Relaxed crystal structures

Na2CuAs (Cmcm), relaxed in r2SCAN+rVV10:
{"group": "Cmcm", "cell": {"a": 8.752, "b": 7.125, "c": 5.223}, "sites": [["Na", "8g", 0.1743, 0.3548, 0.25], ["Cu", "4a", 0, 0, 0], ["As", "4c", 0, 0.7311, 0.25]]}
